Relaxed structures from a DFT study of Zr substituting for Al at the Σ3 (112)[1-10] symmetric tilt grain boundary in CsCl-type NiAl

They can include metastable forms and reference structures, such as a clean host or a free molecule. Learned potentials proposed many of the starting structures, and made any amorphous part.

A periodic cell (Al87Ni88Zr), relaxed in r2SCAN with the first 24 atoms held:
176
Lattice="8.0999 4.9602 0 -8.0999 4.9602 0 0 0 25.9508" pbc="T T T"
Al -1.013 0.835 0
Ni -5.063 3.319 0
Ni -1.013 3.319 0
Ni 3.037 3.319 0
Al -5.063 5.794 0
Al -1.012 5.795 0
Al 3.037 5.795 0
Ni -1.012 8.279 0
Al -3.038 2.48 1.306
Al 1.012 2.48 1.306
Ni -7.088 4.926 1.26
Ni -3.038 4.926 1.26
Ni 1.012 4.926 1.26
Ni 5.063 4.926 1.26
Al -3.037 7.44 1.306
Al 1.012 7.44 1.306
Al -3.038 2.48 24.645
Al 1.012 2.48 24.645
Al -3.037 7.44 24.645
Al 1.012 7.44 24.645
Ni -7.088 4.926 24.691
Ni -3.038 4.926 24.691
Ni 1.012 4.926 24.691
Ni 5.063 4.926 24.691
Ni -1.013 1.647 2.349
Ni -5.063 6.607 2.346
Ni -1.013 6.606 2.347
Ni 3.037 6.607 2.35
Al -5.062 4.138 2.378
Al -1.013 4.137 2.378
Al 3.037 4.138 2.376
Al -1.012 9.098 2.377
Al -3.038 5.789 3.55
Al 1.014 0.833 3.553
Ni -3.037 3.326 3.577
Ni 1.012 3.33 3.575
Ni 5.062 3.327 3.571
Al 1.01 5.792 3.553
Al 5.062 5.791 3.555
Ni 1.013 8.291 3.575
Al -1.013 2.493 4.714
Al 3.037 2.492 4.71
Ni -5.061 4.975 4.723
Ni -1.015 4.975 4.722
Ni 3.033 4.977 4.721
Ni 7.091 4.977 4.721
Al -1.013 7.452 4.71
Al 3.038 7.453 4.715
Ni 1.013 1.683 5.868
Al -3.038 4.151 5.899
Al 1.009 4.155 5.894
Al 5.062 4.152 5.888
Ni -3.038 6.636 5.857
Ni 1.011 6.643 5.868
Ni 5.062 6.639 5.873
Al 1.016 9.115 5.894
Al -1.011 0.838 7.045
Al -5.062 5.795 7.043
Al -1.014 5.795 7.043
Al 3.036 5.798 7.046
Ni -5.064 3.309 7.077
Ni -1.011 3.31 7.077
Ni 3.03 3.311 7.065
Ni -1.005 8.271 7.064
Al -3.038 2.494 8.237
Al 1.017 2.495 8.227
Ni -7.084 4.971 8.216
Ni -3.037 4.97 8.223
Ni 1.009 4.971 8.217
Ni 5.062 4.975 8.2
Al -3.038 7.447 8.194
Al 1.007 7.455 8.227
Ni -0.992 1.662 9.37
Al -5.059 4.152 9.394
Al -1.017 4.151 9.394
Al 3.031 4.153 9.386
Ni -5.057 6.615 9.367
Ni -1.018 6.614 9.368
Ni 3.015 6.623 9.37
Al -1.006 9.113 9.385
Ni 5.063 3.326 10.504
Al 5.061 5.828 10.535
Al 1.04 0.845 10.561
Ni 0.999 3.327 10.599
Ni -3.038 3.353 10.613
Al -3.038 5.808 10.574
Al 0.984 5.805 10.562
Ni 1.025 8.287 10.6
Al -1.015 2.494 11.657
Al 3.017 2.474 11.657
Ni -5.062 4.993 11.706
Ni -1.013 4.991 11.705
Ni 2.985 5.017 11.676
Ni 7.139 5.018 11.674
Al -0.993 7.433 11.657
Al 3.039 7.454 11.657
Ni 0.979 1.622 12.974
Al 1.013 4.113 12.975
Al -3.039 4.153 12.975
Zr 5.061 4.165 12.975
Ni -3.039 6.571 12.974
Ni 1.043 6.583 12.974
Ni 5.063 6.699 12.973
Al 1.01 9.073 12.975
Ni -5.064 4.989 14.242
Ni -1.015 4.99 14.242
Al -1.015 2.493 14.293
Al 3.016 2.471 14.293
Ni 2.984 5.014 14.276
Ni 7.139 5.016 14.273
Al -0.994 7.432 14.293
Al 3.038 7.451 14.293
Ni -3.039 3.353 15.337
Ni 1.024 8.286 15.35
Al 1.039 0.844 15.389
Ni 0.998 3.326 15.351
Ni 5.06 3.327 15.446
Al -3.039 5.808 15.375
Al 0.983 5.804 15.388
Al 5.062 5.827 15.415
Ni -0.993 1.662 16.58
Al -5.06 4.151 16.555
Al -1.018 4.151 16.555
Al 3.03 4.152 16.565
Ni -5.059 6.614 16.583
Ni -1.019 6.614 16.583
Ni 3.015 6.622 16.58
Al -1.007 9.113 16.564
Al -3.038 2.494 17.712
Al 1.017 2.494 17.723
Ni -7.085 4.971 17.734
Ni -3.038 4.969 17.727
Ni 1.008 4.971 17.734
Al 1.006 7.455 17.723
Ni 5.062 4.974 17.75
Al -3.038 7.447 17.756
Al -1.011 0.838 18.904
Ni -5.064 3.309 18.873
Ni -1.012 3.309 18.874
Ni 3.03 3.31 18.887
Al -5.062 5.794 18.907
Al -1.015 5.795 18.906
Al 3.035 5.798 18.904
Ni -1.006 8.271 18.885
Ni 1.013 1.682 20.082
Al -3.038 4.15 20.051
Al 1.008 4.154 20.057
Al 5.062 4.151 20.063
Ni -3.039 6.635 20.093
Ni 1.01 6.642 20.082
Ni 5.062 6.638 20.076
Al 1.015 9.114 20.056
Al -1.013 2.492 21.236
Al 3.036 2.492 21.241
Ni -5.062 4.975 21.227
Ni -1.015 4.974 21.227
Ni 3.033 4.977 21.229
Ni 7.09 4.976 21.229
Al -1.013 7.452 21.24
Al 3.037 7.452 21.236
Al 1.014 0.832 22.398
Ni -3.038 3.325 22.373
Ni 1.012 3.329 22.375
Ni 5.063 3.327 22.379
Al -3.038 5.789 22.401
Al 1.01 5.792 22.398
Al 5.062 5.79 22.396
Ni 1.012 8.29 22.376
Ni -1.013 1.647 23.601
Al -5.063 4.137 23.573
Al -1.013 4.137 23.572
Al 3.037 4.138 23.574
Ni -5.063 6.607 23.605
Ni -1.013 6.607 23.604
Ni 3.037 6.607 23.6
Al -1.013 9.098 23.573

A periodic cell (Al87Ni88Zr), relaxed in r2SCAN with the first 24 atoms held:
176
Lattice="8.0999 4.9602 0 -8.0999 4.9602 0 0 0 25.9508" pbc="T T T"
Al -1.013 0.835 0
Ni -5.063 3.319 0
Ni -1.013 3.319 0
Ni 3.037 3.319 0
Al -5.063 5.794 0
Al -1.012 5.795 0
Al 3.037 5.795 0
Ni -1.012 8.279 0
Al -3.038 2.48 1.306
Al 1.012 2.48 1.306
Ni -7.088 4.926 1.26
Ni -3.038 4.926 1.26
Ni 1.012 4.926 1.26
Ni 5.063 4.926 1.26
Al -3.037 7.44 1.306
Al 1.012 7.44 1.306
Al -3.038 2.48 24.645
Al 1.012 2.48 24.645
Al -3.037 7.44 24.645
Al 1.012 7.44 24.645
Ni -7.088 4.926 24.691
Ni -3.038 4.926 24.691
Ni 1.012 4.926 24.691
Ni 5.063 4.926 24.691
Ni -1.013 1.644 2.348
Ni -5.063 6.607 2.349
Ni -1.013 6.605 2.35
Ni 3.037 6.607 2.349
Al -5.063 4.138 2.378
Al -1.013 4.136 2.377
Al 3.037 4.137 2.378
Al -1.013 9.096 2.379
Al 1.011 0.829 3.553
Ni -3.039 3.326 3.574
Ni 1.014 3.326 3.574
Ni 5.061 3.326 3.577
Al -3.04 5.79 3.554
Al 1.013 5.79 3.554
Al 5.063 5.789 3.553
Ni 1.013 8.286 3.577
Al -1.013 2.487 4.71
Al 3.036 2.489 4.714
Ni -5.066 4.975 4.723
Ni -1.014 4.973 4.717
Ni 3.039 4.975 4.723
Ni 7.087 4.972 4.723
Al -1.013 7.448 4.715
Al 3.038 7.45 4.714
Ni 1.01 1.675 5.87
Al -3.038 4.147 5.89
Al 1.013 4.147 5.891
Al 5.064 4.148 5.899
Ni -3.041 6.638 5.871
Ni 1.016 6.638 5.871
Ni 5.064 6.635 5.869
Al 1.011 9.108 5.899
Al -5.063 5.79 7.049
Al -1.013 5.786 7.04
Al 3.038 5.79 7.05
Al -1.013 0.822 7.051
Ni -5.062 3.301 7.072
Ni -1.012 3.293 7.063
Ni 3.037 3.301 7.073
Ni -1.013 8.259 7.072
Al -3.035 2.484 8.227
Al 1.009 2.484 8.227
Ni -7.08 4.964 8.221
Ni -3.041 4.959 8.204
Ni 1.015 4.96 8.204
Ni 5.054 4.964 8.221
Al -3.039 7.443 8.236
Al 1.013 7.443 8.236
Ni -1.014 1.641 9.377
Al -5.046 4.149 9.391
Al -1.013 4.127 9.365
Al 3.021 4.149 9.392
Ni -5.08 6.616 9.38
Ni -1.013 6.593 9.382
Ni 3.054 6.616 9.38
Al -1.013 9.106 9.388
Al 1.016 0.824 10.578
Ni -3.04 3.301 10.604
Ni 1.015 3.3 10.603
Ni 5.019 3.334 10.585
Al -3.066 5.767 10.563
Al 1.041 5.766 10.563
Al 5.059 5.784 10.579
Ni 1.056 8.295 10.584
Ni -1.012 4.878 11.636
Al -1.013 2.467 11.656
Al 3.03 2.483 11.671
Ni -5.058 4.998 11.711
Ni 3.034 4.998 11.712
Ni 7.089 5.036 11.701
Al 3.045 7.444 11.671
Zr -1.012 7.41 11.828
Ni 1.007 1.667 12.97
Al -3.026 4.149 12.97
Al 1.001 4.149 12.97
Al 5.004 4.164 12.996
Ni 5.065 6.628 12.972
Al 1.071 9.124 12.996
Ni -3.158 6.596 13.06
Ni 1.132 6.596 13.06
Ni 7.087 4.946 14.203
Ni -1.013 5.082 14.189
Al -1.013 2.496 14.273
Al 2.993 2.525 14.302
Ni -5.057 5.033 14.255
Ni 3.031 5.032 14.256
Al 3.081 7.485 14.301
Al -1.013 7.466 14.499
Ni -3.014 3.345 15.338
Ni 0.987 3.345 15.338
Al 1.002 0.851 15.366
Ni 5.007 3.36 15.36
Al -3.037 5.805 15.407
Al 1.011 5.805 15.407
Al 5.072 5.811 15.366
Ni 1.067 8.32 15.358
Al -1.013 4.155 16.541
Ni -1.013 1.656 16.555
Al -5.045 4.171 16.56
Al 3.019 4.171 16.561
Ni -5.067 6.634 16.572
Ni 3.04 6.634 16.571
Al -1.012 9.126 16.577
Ni -1.013 6.588 16.666
Al -3.03 2.503 17.71
Al 1.004 2.503 17.71
Ni -7.08 4.989 17.728
Ni -3.025 4.974 17.747
Ni 1 4.974 17.748
Ni 5.056 4.988 17.727
Al -3.044 7.468 17.728
Al 1.019 7.468 17.727
Al -1.013 0.842 18.894
Ni -5.052 3.321 18.869
Ni -1.013 3.315 18.885
Ni 3.027 3.322 18.87
Al -5.061 5.808 18.901
Al -1.013 5.794 18.94
Al 3.036 5.808 18.9
Ni -1.012 8.271 18.891
Ni 1.009 1.688 20.076
Al -3.038 4.157 20.061
Al 1.012 4.158 20.061
Al 5.058 4.16 20.051
Ni -3.044 6.647 20.09
Ni 1.018 6.648 20.089
Ni 5.065 6.648 20.075
Al 1.017 9.12 20.051
Al -1.013 2.492 21.237
Al 3.034 2.5 21.235
Ni -5.062 4.985 21.226
Ni -1.013 4.975 21.245
Ni 3.036 4.985 21.227
Ni 7.087 4.976 21.217
Al -1.013 7.455 21.243
Al 3.041 7.46 21.235
Al 1.011 0.833 22.395
Ni -3.036 3.329 22.377
Ni 1.01 3.329 22.377
Ni 5.06 3.332 22.374
Al -3.041 5.795 22.401
Al 1.014 5.795 22.401
Al 5.063 5.793 22.395
Ni 1.015 8.291 22.374
Ni -1.013 1.646 23.601
Al -5.063 4.141 23.572
Al -1.013 4.137 23.578
Al 3.037 4.14 23.572
Ni -5.064 6.61 23.602
Ni -1.012 6.606 23.602
Ni 3.038 6.61 23.601
Al -1.013 9.099 23.57

A periodic cell (Al87Ni88Zr), relaxed in r2SCAN with the first 24 atoms held:
176
Lattice="8.0999 4.9602 0 -8.0999 4.9602 0 0 0 25.9508" pbc="T T T"
Al -1.013 0.835 0
Ni -5.063 3.319 0
Ni -1.013 3.319 0
Ni 3.037 3.319 0
Al -5.063 5.794 0
Al -1.012 5.795 0
Al 3.037 5.795 0
Ni -1.012 8.279 0
Al -3.038 2.48 1.306
Al 1.012 2.48 1.306
Ni -7.088 4.926 1.26
Ni -3.038 4.926 1.26
Ni 1.012 4.926 1.26
Ni 5.063 4.926 1.26
Al -3.037 7.44 1.306
Al 1.012 7.44 1.306
Al -3.038 2.48 24.645
Al 1.012 2.48 24.645
Al -3.037 7.44 24.645
Al 1.012 7.44 24.645
Ni -7.088 4.926 24.691
Ni -3.038 4.926 24.691
Ni 1.012 4.926 24.691
Ni 5.063 4.926 24.691
Ni -1.013 1.65 2.349
Ni 3.037 6.611 2.349
Al -5.064 4.143 2.376
Al -1.013 4.143 2.377
Al 3.038 4.143 2.377
Ni -5.064 6.611 2.351
Ni -1.012 6.611 2.351
Al -1.013 9.103 2.378
Al 1.009 0.841 3.553
Ni -3.038 3.336 3.568
Ni 1.014 3.338 3.575
Ni 5.062 3.337 3.578
Al -3.038 5.8 3.551
Al 1.015 5.801 3.552
Al 5.062 5.799 3.553
Ni 1.011 8.298 3.575
Al -1.014 2.507 4.708
Al 3.037 2.509 4.717
Ni -5.068 4.995 4.718
Ni -1.007 4.995 4.719
Ni 3.038 4.991 4.723
Ni 7.085 4.992 4.723
Al -1.013 7.469 4.717
Al 3.038 7.467 4.708
Ni 1.008 1.699 5.866
Al -3.038 4.166 5.874
Al 1.011 4.172 5.896
Al 5.062 4.168 5.903
Ni -3.038 6.658 5.862
Ni 1.016 6.659 5.866
Ni 5.062 6.654 5.867
Al 1.014 9.132 5.895
Al -1.02 0.858 7.049
Al 3.043 5.818 7.049
Ni -5.059 3.328 7.056
Ni -1.017 3.328 7.057
Ni 3.023 3.338 7.076
Al -5.068 5.819 7.051
Al -1.007 5.819 7.051
Ni -1 8.297 7.076
Al -3.038 2.517 8.231
Al 0.988 2.525 8.227
Ni -7.108 5.002 8.216
Ni -3.038 4.984 8.177
Ni 1.032 5.001 8.218
Ni 5.062 5.001 8.231
Al -3.038 7.494 8.213
Al 1.036 7.485 8.226
Ni -1.022 1.657 9.39
Al -5.094 4.147 9.382
Al -0.981 4.147 9.382
Al 3.036 4.164 9.411
Ni -5.128 6.648 9.372
Ni -0.947 6.649 9.372
Ni 3.045 6.619 9.39
Al -1.011 9.125 9.41
Al 0.995 0.862 10.585
Ni -3.039 3.262 10.608
Ni 1.006 3.356 10.618
Ni 5.063 3.41 10.633
Zr -3.038 5.807 10.633
Al 1.029 5.822 10.585
Al 5.062 5.811 10.592
Ni 1.019 8.316 10.617
Al -1.009 2.521 11.675
Al 2.99 2.554 11.701
Ni 3.039 5.047 11.732
Ni 7.085 5.046 11.73
Al -0.966 7.513 11.701
Al 3.033 7.481 11.676
Ni -5.15 5.008 11.761
Ni -0.926 5.009 11.76
Ni 0.988 1.646 12.992
Al -3.038 4.097 13.023
Al 1.036 4.125 13.009
Al 5.062 4.13 12.997
Ni 1.034 6.606 12.993
Ni 5.061 6.593 12.986
Al 0.987 9.086 13.009
Ni -3.039 6.62 13.078
Al -1.015 2.464 14.291
Al 3.023 2.469 14.316
Ni -5.056 4.989 14.256
Ni -1.02 4.99 14.254
Ni 3.043 4.972 14.257
Ni 7.079 4.972 14.256
Al -1.001 7.429 14.316
Al 3.038 7.424 14.292
Al 1.009 0.811 15.374
Ni -3.038 3.292 15.355
Ni 1.003 3.299 15.356
Ni 5.061 3.305 15.355
Al -3.038 5.765 15.405
Al 1.014 5.77 15.375
Al 5.061 5.774 15.377
Ni 1.02 8.26 15.356
Ni -1.014 1.627 16.57
Al -5.061 4.12 16.556
Al -1.015 4.12 16.556
Al 3.033 4.121 16.557
Ni -5.065 6.58 16.581
Ni -1.012 6.58 16.581
Ni 3.037 6.587 16.57
Al -1.01 9.081 16.557
Al -3.038 2.465 17.72
Al 1.01 2.466 17.718
Ni -7.088 4.942 17.724
Ni -3.038 4.943 17.736
Ni 1.012 4.942 17.724
Ni 5.062 4.938 17.717
Al -3.038 7.427 17.721
Al 1.014 7.426 17.719
Al -1.014 0.812 18.897
Ni -5.062 3.284 18.876
Ni -1.014 3.284 18.876
Ni 3.036 3.283 18.874
Al -5.064 5.771 18.904
Al -1.011 5.771 18.904
Al 3.038 5.772 18.897
Ni -1.011 8.243 18.874
Al 5.062 4.136 20.049
Ni 1.01 1.662 20.08
Al -3.038 4.134 20.055
Al 1.012 4.135 20.051
Ni -3.038 6.625 20.08
Ni 1.013 6.623 20.079
Ni 5.061 6.622 20.079
Al 1.012 9.095 20.051
Al -1.014 2.48 21.235
Al 3.036 2.48 21.235
Ni -5.065 4.964 21.228
Ni -1.012 4.964 21.228
Ni 3.037 4.965 21.225
Ni 7.087 4.965 21.225
Al -1.012 7.44 21.235
Al 3.037 7.44 21.235
Al 1.011 0.824 22.397
Ni -3.038 3.321 22.376
Ni 1.013 3.321 22.374
Ni 5.062 3.321 22.373
Al -3.038 5.784 22.397
Al 1.013 5.784 22.396
Al 5.062 5.784 22.396
Ni 1.012 8.281 22.374
Ni -1.013 1.643 23.602
Al -5.063 4.134 23.572
Al -1.013 4.134 23.572
Al 3.037 4.134 23.571
Ni -5.063 6.603 23.601
Ni -1.012 6.603 23.601
Ni 3.037 6.603 23.602
Al -1.013 9.094 23.571

A periodic cell (Al87Ni88Zr), relaxed in r2SCAN with the first 24 atoms held:
176
Lattice="8.0999 4.9602 0 -8.0999 4.9602 0 0 0 25.9508" pbc="T T T"
Al -1.013 0.835 0
Ni -5.063 3.319 0
Ni -1.013 3.319 0
Ni 3.037 3.319 0
Al -5.063 5.794 0
Al -1.012 5.795 0
Al 3.037 5.795 0
Ni -1.012 8.279 0
Al -3.038 2.48 1.306
Al 1.012 2.48 1.306
Ni -7.088 4.926 1.26
Ni -3.038 4.926 1.26
Ni 1.012 4.926 1.26
Ni 5.063 4.926 1.26
Al -3.037 7.44 1.306
Al 1.012 7.44 1.306
Al -3.038 2.48 24.645
Al 1.012 2.48 24.645
Al -3.037 7.44 24.645
Al 1.012 7.44 24.645
Ni -7.088 4.926 24.691
Ni -3.038 4.926 24.691
Ni 1.012 4.926 24.691
Ni 5.063 4.926 24.691
Ni -1.014 1.647 2.35
Ni -5.063 6.609 2.349
Ni -1.013 6.602 2.34
Ni 3.037 6.609 2.349
Al -5.061 4.14 2.376
Al -1.013 4.135 2.378
Al 3.036 4.139 2.377
Al -1.012 9.098 2.372
Al -3.038 5.792 3.547
Al 1.012 5.792 3.548
Al 1.012 0.836 3.555
Ni -3.038 3.33 3.578
Ni 1.012 3.33 3.579
Ni 5.057 3.335 3.572
Al 5.062 5.796 3.555
Ni 1.019 8.295 3.572
Al -1.013 2.491 4.721
Al 3.04 2.497 4.715
Ni -5.058 4.981 4.72
Ni -1.013 4.974 4.722
Ni 3.032 4.981 4.721
Ni 7.087 4.973 4.708
Al -1.013 7.445 4.683
Al 3.034 7.457 4.716
Ni 1.028 1.689 5.871
Al -3.033 4.155 5.902
Al 1.007 4.155 5.902
Al 5.057 4.154 5.897
Ni -3.033 6.639 5.851
Ni 1.006 6.639 5.852
Ni 5.045 6.65 5.871
Al 1.018 9.114 5.896
Al -1.014 0.858 7.019
Al -5.035 5.804 7.047
Al 3.01 5.804 7.048
Ni -1.012 8.235 7.011
Ni -5.046 3.316 7.083
Ni -1.013 3.318 7.087
Ni 3.021 3.316 7.082
Al -1.013 5.788 7.058
Ni -3.039 4.939 8.245
Ni 1.014 4.938 8.245
Ni -7.03 4.985 8.195
Ni 5.005 4.984 8.197
Al -3.07 7.413 8.225
Al 1.045 7.412 8.226
Al -3.042 2.478 8.252
Al 1.017 2.479 8.251
Ni -1.012 1.709 9.408
Al -5.069 4.128 9.426
Al -1.013 4.13 9.418
Al 3.043 4.128 9.426
Ni -1.014 6.532 9.402
Ni -5.062 6.591 9.405
Ni 3.036 6.591 9.405
Zr -1.013 9.095 9.424
Al 1.044 0.843 10.633
Ni -3.037 3.328 10.642
Ni 1.012 3.327 10.64
Al -3.041 5.784 10.607
Al 1.015 5.784 10.607
Al 5.031 5.805 10.633
Ni 5.017 3.286 10.694
Ni 1.058 8.247 10.694
Al -1.013 2.476 11.695
Al 3.011 2.456 11.705
Ni -5.044 4.97 11.74
Ni -1.012 4.954 11.723
Ni 3.02 4.97 11.739
Al -1.012 7.378 11.741
Al 3.063 7.416 11.704
Ni 7.088 5.016 11.81
Ni 1.017 1.653 13.018
Al -3.033 4.133 13.004
Al 1.008 4.133 13.003
Al 5.059 4.134 13.014
Ni -3.054 6.603 13.01
Ni 1.026 6.603 13.011
Ni 5.055 6.613 13.017
Al 1.015 9.094 13.014
Ni -1.013 5.027 14.248
Al -1.013 2.498 14.305
Al 3.035 2.507 14.313
Ni -5.062 5.023 14.257
Ni 3.036 5.023 14.256
Ni 7.087 5.014 14.304
Al -1.013 7.471 14.328
Al 3.038 7.467 14.312
Al 1.015 0.844 15.394
Ni -3.036 3.333 15.354
Ni 1.01 3.333 15.354
Ni 5.054 3.335 15.366
Al -3.037 5.802 15.386
Al 1.011 5.802 15.386
Al 5.059 5.804 15.393
Ni 1.02 8.294 15.365
Ni -1.013 1.653 16.584
Al -5.059 4.155 16.56
Al -1.013 4.151 16.553
Al 3.033 4.155 16.56
Ni -5.058 6.619 16.582
Ni -1.014 6.609 16.586
Ni 3.031 6.619 16.581
Al -1.013 9.109 16.576
Al -3.04 2.491 17.722
Al 1.014 2.491 17.722
Ni -7.083 4.967 17.736
Ni -3.035 4.965 17.729
Ni 1.01 4.965 17.729
Ni 5.058 4.968 17.736
Al -3.037 7.451 17.726
Al 1.011 7.45 17.726
Al -1.013 0.831 18.905
Ni -5.064 3.307 18.876
Ni -1.012 3.302 18.871
Ni 3.038 3.307 18.876
Al -5.06 5.794 18.905
Al -1.013 5.79 18.906
Al 3.034 5.794 18.905
Ni -1.013 8.261 18.885
Ni 1.013 1.679 20.082
Al -3.037 4.151 20.054
Al 1.011 4.151 20.054
Al 5.061 4.151 20.057
Ni -3.037 6.64 20.086
Ni 1.01 6.639 20.086
Ni 5.061 6.639 20.081
Al 1.013 9.111 20.057
Al -1.013 2.492 21.235
Al 3.037 2.493 21.237
Ni -5.062 4.977 21.228
Ni -1.014 4.976 21.229
Ni 3.035 4.977 21.228
Ni 7.087 4.976 21.229
Al -1.013 7.452 21.24
Al 3.037 7.453 21.237
Al 1.013 0.831 22.398
Ni -3.037 3.329 22.375
Ni 1.011 3.328 22.375
Ni 5.062 3.329 22.377
Al -3.038 5.791 22.399
Al 1.012 5.791 22.399
Al 5.062 5.792 22.397
Ni 1.012 8.289 22.377
Ni -1.013 1.647 23.602
Al -5.063 4.138 23.572
Al -1.013 4.138 23.573
Al 3.037 4.138 23.573
Ni -5.063 6.607 23.603
Ni -1.013 6.608 23.604
Ni 3.037 6.607 23.602
Al -1.013 9.099 23.573

A slab (Al87Ni88Zr), relaxed in r2SCAN with the first 24 atoms held:
176
Lattice="8.0999 4.9602 0 -8.0999 4.9602 0 0 0 37.57" pbc="T T F"
Al -3.037 2.486 18.064
Al 1.013 2.486 18.064
Ni -7.087 4.933 18.107
Ni -3.037 4.933 18.107
Ni 1.013 4.933 18.107
Ni 5.063 4.933 18.107
Al -3.037 7.446 18.064
Al 1.013 7.446 18.064
Al -1.012 0.849 19.371
Ni -5.062 3.335 19.375
Ni -1.012 3.335 19.375
Ni 3.038 3.335 19.375
Al -5.062 5.809 19.371
Al -1.012 5.809 19.371
Al 3.038 5.809 19.371
Ni -1.012 8.295 19.375
Ni -7.087 4.955 20.629
Ni -3.037 4.955 20.629
Ni 1.013 4.955 20.629
Ni 5.063 4.955 20.629
Al -3.037 2.508 20.678
Al 1.013 2.507 20.678
Al -3.037 7.468 20.678
Al 1.013 7.468 20.678
Al -2.888 4.114 6.399
Al 0.862 9.073 6.399
Al 0.996 4.097 6.486
Al 5.079 4.098 6.487
Ni 0.78 6.512 6.53
Ni 5.295 6.513 6.53
Ni 0.986 1.569 6.649
Ni -3.012 6.531 6.649
Zr 3.037 7.372 7.182
Al 3.037 2.447 7.475
Al -0.961 2.504 7.594
Ni 3.037 4.861 7.615
Ni -5.063 4.971 7.551
Al -1.065 7.464 7.594
Ni -1.013 4.985 7.659
Ni 7.087 4.986 7.659
Al 1.029 0.792 8.838
Ni -3.023 3.3 8.777
Ni 1.035 3.279 8.821
Ni 5.04 3.28 8.821
Al -3.054 5.753 8.838
Al 1.019 5.775 8.798
Al 5.056 5.775 8.798
Ni 0.997 8.259 8.778
Al -5.063 4.137 9.9
Ni -5.062 6.648 9.947
Ni 3.038 6.648 9.881
Ni -1.009 1.665 9.97
Al -1.008 4.14 9.959
Al 3.038 4.157 9.954
Ni -1.015 6.625 9.97
Al -1.017 9.1 9.959
Al -3.049 2.48 11.115
Al 1.014 2.478 11.143
Ni 1.009 4.958 11.137
Ni 5.066 4.959 11.137
Al -3.039 7.438 11.143
Al 1.025 7.44 11.115
Ni -7.079 4.954 11.154
Ni -3.045 4.954 11.154
Al -1.012 0.821 12.303
Ni -5.062 3.315 12.275
Ni -1.02 3.289 12.284
Ni 3.038 3.31 12.286
Al -5.062 5.794 12.291
Al -1.012 5.781 12.302
Al 3.038 5.801 12.277
Ni -1.004 8.249 12.284
Ni 1.012 1.664 13.484
Al -3.039 4.139 13.467
Al 1.01 4.143 13.461
Al 5.066 4.142 13.461
Ni -3.037 6.624 13.483
Ni 1.014 6.627 13.474
Ni 5.062 6.627 13.474
Al 1.015 9.099 13.467
Al -1.014 2.479 14.647
Al 3.038 2.487 14.646
Ni -5.062 4.971 14.628
Ni -1.013 4.963 14.634
Ni 3.038 4.973 14.615
Ni 7.089 4.963 14.634
Al -1.01 7.44 14.647
Al 3.038 7.445 14.64
Al 1.013 0.83 15.809
Ni -3.037 3.325 15.789
Ni 1.011 3.325 15.785
Ni 5.066 3.325 15.785
Al -3.037 5.79 15.809
Al 1.015 5.79 15.804
Al 5.061 5.79 15.804
Ni 1.014 8.285 15.789
Ni -1.013 1.65 17.021
Al -5.062 4.142 16.985
Al -1.012 4.14 16.987
Al 3.038 4.143 16.981
Ni -5.062 6.612 17.016
Ni -1.011 6.61 17.02
Ni 3.038 6.614 17.016
Al -1.012 9.1 16.987
Ni -1.012 1.669 21.723
Ni -5.062 6.629 21.723
Ni -1.012 6.629 21.723
Ni 3.038 6.629 21.723
Al -5.062 4.16 21.757
Al -1.012 4.16 21.757
Al 3.038 4.16 21.757
Al -1.012 9.12 21.757
Al 1.013 0.85 22.933
Al -3.036 5.81 22.933
Al 1.013 5.81 22.933
Al 5.063 5.81 22.933
Ni -3.037 3.347 22.957
Ni 1.013 3.347 22.957
Ni 5.063 3.347 22.957
Ni 1.014 8.307 22.957
Al -1.012 2.503 24.09
Al 3.038 2.503 24.09
Ni -5.061 4.99 24.106
Ni -1.011 4.99 24.106
Ni 3.038 4.99 24.106
Ni 7.088 4.99 24.106
Al -1.012 7.464 24.09
Al 3.038 7.464 24.09
Ni 1.013 1.689 25.272
Al -3.037 4.169 25.287
Al 1.013 4.169 25.287
Al 5.063 4.169 25.287
Ni -3.037 6.649 25.272
Ni 1.013 6.649 25.272
Ni 5.063 6.649 25.272
Al 1.013 9.129 25.287
Al -1.012 0.849 26.434
Ni -5.062 3.314 26.431
Ni -1.012 3.314 26.431
Ni 3.038 3.314 26.431
Al -5.062 5.809 26.434
Al -1.012 5.809 26.434
Al 3.038 5.809 26.434
Ni -1.012 8.274 26.431
Al -3.037 2.521 27.634
Al 1.013 2.521 27.634
Ni -7.087 5.019 27.626
Ni -3.037 5.019 27.626
Ni 1.013 5.019 27.626
Ni 5.063 5.019 27.626
Al -3.037 7.482 27.634
Al 1.013 7.482 27.633
Al -5.062 4.145 28.73
Al -1.012 4.145 28.73
Al 3.037 4.145 28.73
Al -1.012 9.105 28.73
Ni -1.012 1.666 28.764
Ni -5.062 6.626 28.763
Ni -1.012 6.626 28.764
Ni 3.038 6.626 28.764
Ni -3.038 3.359 29.966
Ni 1.012 3.359 29.966
Ni 5.062 3.359 29.966
Ni 1.011 8.319 29.966
Al 1.012 0.858 30.068
Al -3.038 5.818 30.068
Al 1.012 5.818 30.068
Al 5.062 5.818 30.068
Ni -5.063 4.914 30.918
Ni -1.013 4.914 30.918
Ni 3.037 4.914 30.918
Ni 7.087 4.914 30.918
Al -1.013 2.483 31.067
Al 3.037 2.483 31.067
Al -1.013 7.443 31.067
Al 3.037 7.443 31.067
